Relaxed structures: P42/nmc ZrO2(100) on Ia-3 Tm2O3(110)

4 cells of ZrO2(100) on 1 of Tm2O3(110), with [021] along [1-1-1]; the film is strained by +1.9% and −0.4% in the plane and −0.8% along its normal. The learned potential PET-MAD placed the film on the substrate, for up to three pairs of terminations. DFT then relaxed up to 6 Å on each side of the interface, with the rest of the substrate held and the rest of the film rigid, and the same atoms of each slab alone.

The strained slab of P42/nmc ZrO2(100) alone (88 O and 44 Zr atoms), relaxed in r2SCAN+rVV10:
132
Lattice="8.9741 0 0 -2.9914 8.4608 0 0 0 32" pbc="T T F"
O 0.92 1.326 7.011
O 6.903 3.44 7.012
O 3.912 5.556 7.011
O 0.92 7.671 7.012
O 5.496 1.448 7.054
O 2.504 3.562 7.054
O -0.487 5.678 7.054
O 5.495 7.793 7.054
Zr 7.75 1.466 7.321
Zr 4.758 3.582 7.321
Zr 1.767 5.697 7.321
Zr -1.224 7.812 7.321
Zr 4.73 0.367 8.589
Zr 1.738 2.482 8.589
Zr -1.253 4.597 8.589
Zr 4.73 6.712 8.589
O 2.543 0.448 8.845
O -0.449 2.563 8.845
O 5.534 4.678 8.845
O 2.543 6.793 8.845
O 7.005 0.411 8.85
O 4.014 2.526 8.85
O 1.022 4.641 8.85
O -1.969 6.756 8.85
O 5.1 0.887 10.614
O 2.109 3.002 10.614
O -0.882 5.117 10.613
O 5.1 7.233 10.614
O 0.596 0.87 10.763
Zr 7.539 1.173 10.752
O 6.579 2.986 10.763
Zr 4.548 3.289 10.752
O 3.588 5.101 10.763
Zr 1.556 5.404 10.752
O 0.596 7.216 10.763
Zr -1.435 7.519 10.752
Zr 4.506 0.053 12.433
O 2.423 0.28 12.433
O 6.904 0.27 12.433
Zr 1.515 2.168 12.433
O -0.568 2.395 12.433
O 3.913 2.385 12.433
Zr -1.476 4.284 12.433
O 0.922 4.501 12.433
O 5.415 4.51 12.433
Zr 4.506 6.399 12.433
O -2.07 6.616 12.433
O 2.423 6.625 12.433
O 0.623 0.899 14.216
O 5.118 0.907 14.216
Zr 7.512 1.126 14.217
O 2.126 3.022 14.216
O 6.605 3.014 14.216
Zr 4.52 3.241 14.217
O -0.865 5.137 14.216
O 3.614 5.13 14.216
Zr 1.529 5.356 14.217
O 0.623 7.245 14.216
O 5.118 7.253 14.216
Zr -1.462 7.471 14.217
Zr 4.506 0.053 15.999
O 2.423 0.28 15.999
O 6.904 0.27 15.999
Zr 1.515 2.168 15.999
O -0.568 2.395 15.999
O 3.913 2.385 15.999
Zr -1.476 4.284 15.999
O 0.922 4.501 15.999
O 5.415 4.51 15.999
Zr 4.506 6.399 15.999
O -2.07 6.616 15.999
O 2.423 6.625 15.999
O 0.623 0.899 17.783
O 5.118 0.907 17.783
Zr 7.512 1.126 17.784
O 2.126 3.022 17.783
O 6.605 3.014 17.783
Zr 4.52 3.241 17.784
O -0.865 5.137 17.783
O 3.614 5.13 17.783
Zr 1.529 5.356 17.784
O 0.623 7.245 17.783
O 5.118 7.253 17.783
Zr -1.462 7.471 17.784
Zr 4.506 0.053 19.566
O 2.423 0.28 19.566
O 6.904 0.27 19.566
Zr 1.515 2.168 19.566
O -0.568 2.395 19.566
O 3.913 2.385 19.566
Zr -1.476 4.284 19.566
O 0.922 4.501 19.566
O 5.415 4.51 19.566
Zr 4.506 6.399 19.566
O -2.07 6.616 19.566
O 2.423 6.625 19.566
O 0.59 0.863 21.23
Zr 7.536 1.173 21.24
O 6.573 2.978 21.23
Zr 4.545 3.289 21.24
O 3.582 5.094 21.23
Zr 1.553 5.404 21.24
O 0.59 7.209 21.23
Zr -1.438 7.519 21.24
O 5.097 0.876 21.389
O 2.106 2.991 21.389
O -0.886 5.106 21.389
O 5.097 7.221 21.389
O 7.02 0.428 23.149
O 4.029 2.544 23.149
O 1.037 4.659 23.149
O -1.954 6.774 23.149
O 2.556 0.464 23.171
O -0.435 2.579 23.171
O 5.548 4.694 23.171
O 2.556 6.81 23.171
Zr 4.736 0.373 23.421
Zr 1.745 2.489 23.421
Zr -1.246 4.604 23.421
Zr 4.736 6.719 23.421
Zr 7.755 1.474 24.686
Zr 4.763 3.59 24.686
Zr 1.772 5.705 24.686
Zr -1.219 7.82 24.686
O 0.919 1.32 25.004
O 5.497 1.446 24.962
O 6.902 3.435 25.004
O 2.505 3.561 24.962
O 3.91 5.551 25.004
O -0.486 5.676 24.962
O 0.919 7.666 25.004
O 5.497 7.791 24.962

The interface (148 O, 40 Tm and 44 Zr atoms), relaxed in r2SCAN+rVV10:
232
Lattice="8.9741 0 0 -2.9914 8.4608 0 0 0 50.4" pbc="T T F"
O 0.817 4.177 6.715
O 3.781 2.333 6.769
Tm 4.268 0.216 6.879
O 6.545 5.836 6.915
O 2.389 6.799 6.937
Tm 1.495 2.155 7.065
Tm 4.523 6.399 7.123
O 2.242 0.004 7.336
O 8.277 1.856 7.282
Tm -1.257 4.062 7.275
Tm 1.675 5.228 8.45
O 3.954 5.115 8.732
O 5.145 7.646 8.727
O 5.128 0.747 8.764
Tm -1.66 7.125 8.797
Tm 4.297 2.916 8.852
O 1.999 2.999 9.015
O 6.458 3.315 9.022
O -0.471 5.265 9.003
Tm 7.327 1.216 9.135
O -0.73 8.374 10.445
O 1.982 6.26 10.514
Tm 4.284 6.454 10.554
O -0.456 2.254 10.719
Tm -1.48 4.241 10.784
Tm 1.493 8.455 10.795
O 6.456 6.208 10.854
Tm 1.702 2.003 11.013
O 3.986 2.202 10.999
O 6.715 0.06 11.114
Tm -1.298 7.263 12.447
O 6.439 3.17 12.525
O 3.972 5.47 12.533
O -0.457 5.144 12.61
Tm 7.676 1.337 12.689
Tm 1.694 5.568 12.689
O 2.01 3.399 12.769
O 0.842 7.684 12.846
O 0.842 0.782 12.854
Tm 4.289 3.313 12.932
O 3.833 8.456 14.2
Tm 7.281 4.37 14.279
O -2.28 6.58 14.285
O 3.703 1.794 14.436
Tm 1.496 2.115 14.521
Tm 4.487 6.346 14.521
O -0.712 2.437 14.606
O 5.141 4.235 14.842
O 2.28 6.111 14.757
Tm 1.693 8.321 14.764
Tm 7.676 0.918 16.111
O 2.149 3.448 16.188
O -0.842 5.008 16.197
O 0.981 0.831 16.273
Tm 4.289 2.893 16.353
Tm -1.694 7.123 16.353
O 0.457 7.547 16.433
O 5.526 1.061 16.518
O 5.002 7.221 16.509
Tm 1.298 5.428 16.595
O 7.993 2.071 17.949
Tm 1.298 2.255 17.943
O 5.271 4.143 17.864
O 2.535 6.487 18.1
Tm 4.487 0 18.185
Tm -1.496 4.23 18.185
O 3.448 1.974 18.27
Tm 4.685 6.206 18.427
O -2.01 6.39 18.421
O 0.712 4.318 18.506
O 0.991 1.22 19.835
Tm 4.693 3.024 19.779
O 0.461 7.413 19.871
O 5.527 0.903 19.951
Tm 7.684 1.321 19.996
Tm 1.684 5.578 20.042
O 4.989 7.618 20.107
O 6.83 3.434 20.161
O 3.816 5.004 20.179
Tm -1.698 7.531 20.259
Tm 4.295 0.143 21.639
O 0.844 4.228 21.564
O 3.784 2.375 21.656
O 6.669 6.019 21.741
Tm 1.556 2.131 21.788
Tm 4.449 6.318 21.847
O 8.309 1.825 22.047
O 2.243 6.662 21.975
Tm -1.287 4.087 22.055
O 2.162 0.03 22.162
O 5.092 0.77 23.645
Tm 1.592 5.092 23.573
O 3.871 5.124 23.627
O 5.136 7.53 23.576
Tm -1.678 7.187 23.676
Tm 7.29 1.062 23.824
O 2.055 2.902 23.772
Tm 4.366 2.961 23.811
O 6.633 3.251 23.773
O -0.573 5.349 23.775
O 2.01 6.376 25.296
O -0.539 1.808 25.433
Zr 4.41 6.253 25.351
O -0.801 8.323 25.38
Zr -1.517 4.315 25.496
O 6.516 6.178 25.498
O 3.692 1.942 25.636
Zr 4.607 0.043 25.656
Zr 1.575 2.254 25.716
O 0.65 4.095 25.682
O 5.101 4.138 25.652
O 3.682 8.298 25.659
O 6.993 3.291 27.247
Zr 1.496 5.378 27.224
O 3.721 5.701 27.218
Zr -1.455 7.459 27.24
Zr 7.61 1.034 27.282
O 5.436 1.237 27.312
Zr 4.56 3.127 27.301
O 2.457 3.422 27.308
O -0.648 5.55 27.26
O 0.912 7.574 27.328
O 0.972 1.232 27.386
O 5.483 7.633 27.41
O 0.621 4.043 29.033
O 5.102 4.059 29.038
Zr 4.519 6.377 29.047
O 3.621 1.897 29.101
O 8.129 1.914 29.097
Zr 1.539 2.159 29.133
Zr -1.457 4.255 29.063
O 6.597 6.106 29.129
O 2.092 6.154 29.099
O -0.838 8.223 29.082
O 3.618 8.26 29.094
Zr 1.538 8.457 29.119
Zr 7.499 1.054 30.856
O 0.923 1.271 30.855
O 5.416 1.281 30.855
Zr 4.508 3.169 30.856
O 2.424 3.396 30.855
O 6.905 3.386 30.855
Zr 1.516 5.285 30.856
O -0.567 5.511 30.855
O 3.914 5.501 30.855
Zr -1.475 7.4 30.856
O 0.923 7.617 30.855
O 5.416 7.626 30.855
Zr 4.521 0.011 32.64
O 3.615 1.9 32.639
O 8.11 1.908 32.639
Zr 1.53 2.127 32.64
O 0.624 4.015 32.639
O 5.119 4.023 32.639
Zr -1.461 4.242 32.64
O 2.127 6.138 32.639
O 6.606 6.131 32.639
Zr 4.521 6.357 32.64
O 3.615 8.246 32.639
O -0.864 8.254 32.639
Zr 7.499 1.054 34.422
O 0.923 1.271 34.422
O 5.416 1.281 34.422
Zr 4.508 3.169 34.422
O 2.424 3.396 34.422
O 6.905 3.386 34.422
Zr 1.516 5.285 34.422
O -0.567 5.511 34.422
O 3.914 5.501 34.422
Zr -1.475 7.4 34.422
O 0.923 7.617 34.422
O 5.416 7.626 34.422
Zr 4.521 0.011 36.206
O 3.615 1.9 36.205
O 8.11 1.908 36.206
Zr 1.53 2.127 36.206
O 0.624 4.015 36.205
O 5.119 4.023 36.206
Zr -1.461 4.242 36.206
O 2.127 6.138 36.206
O 6.606 6.131 36.205
Zr 4.521 6.357 36.206
O 3.615 8.246 36.205
O -0.864 8.254 36.206
Zr 7.499 1.054 37.989
O 0.923 1.271 37.989
O 5.416 1.281 37.989
Zr 4.508 3.169 37.989
O 2.424 3.396 37.989
O 6.905 3.386 37.989
Zr 1.516 5.285 37.989
O -0.567 5.511 37.989
O 3.914 5.501 37.989
Zr -1.475 7.4 37.989
O 0.923 7.617 37.989
O 5.416 7.626 37.989
Zr 4.546 0.059 39.662
O 3.583 1.864 39.653
Zr 1.554 2.174 39.662
O 0.591 3.979 39.653
Zr -1.437 4.29 39.662
O 6.574 6.094 39.653
Zr 4.545 6.405 39.662
O 3.583 8.21 39.653
O 8.089 1.877 39.811
O 5.098 3.992 39.811
O 2.107 6.107 39.811
O -0.885 8.222 39.811
O 1.038 1.429 41.571
O 5.549 1.465 41.594
O 7.021 3.545 41.571
O 2.557 3.58 41.594
O -0.434 5.695 41.594
O 4.03 5.66 41.571
O 1.038 7.775 41.571
O 5.549 7.811 41.594
Zr 7.729 1.374 41.844
Zr 4.737 3.489 41.844
Zr 1.746 5.604 41.844
Zr -1.245 7.72 41.844
Zr 4.764 0.36 43.108
Zr 1.773 2.475 43.108
Zr -1.218 4.59 43.108
Zr 4.764 6.706 43.108
O 6.903 0.206 43.427
O 2.506 0.331 43.385
O 3.911 2.321 43.427
O -0.485 2.447 43.385
O 0.92 4.436 43.427
O 5.498 4.562 43.385
O -2.071 6.551 43.427
O 2.506 6.677 43.385
